Relaxed structures: P63/mmc Sm(0001) on Pm-3m YPt3(111)

7 cells of Sm(0001) on 3 of YPt3(111), with [1-540] along [1-21]; the film is strained by +4.2% and +4.2% in the plane and −2.5% along its normal. The learned potential PET-MAD placed the film on the substrate, for up to three pairs of terminations. DFT then relaxed up to 6 Å on each side of the interface, with the rest of the substrate held and the rest of the film rigid, and the same atoms of each slab alone.

The strained slab of P63/mmc Sm(0001) alone (Sm28), relaxed in r2SCAN+rVV10:
28
Lattice="0 10.014 0 -8.6724 -5.007 0 0 0 21.6" pbc="T T F"
Sm -6.985 -3.122 6.575
Sm -4.509 -0.259 6.578
Sm -8.225 0.457 6.576
Sm -2.031 2.601 6.576
Sm -5.748 3.316 6.576
Sm -3.269 6.178 6.576
Sm -0.791 9.039 6.577
Sm -4.925 -2.403 9.318
Sm -8.642 -1.687 9.316
Sm -2.447 0.459 9.318
Sm -6.165 1.174 9.319
Sm -3.686 4.035 9.318
Sm -7.403 4.751 9.318
Sm -1.209 6.896 9.318
Sm -6.988 -3.118 12.21
Sm -4.51 -0.257 12.21
Sm -8.227 0.458 12.21
Sm -2.033 2.604 12.21
Sm -5.749 3.319 12.21
Sm -3.271 6.18 12.21
Sm -0.794 9.041 12.21
Sm -6.58 -0.978 14.926
Sm -0.385 1.167 14.926
Sm -4.102 1.883 14.926
Sm -7.818 2.598 14.926
Sm -1.624 4.744 14.926
Sm -5.341 5.459 14.926
Sm -2.863 8.32 14.926
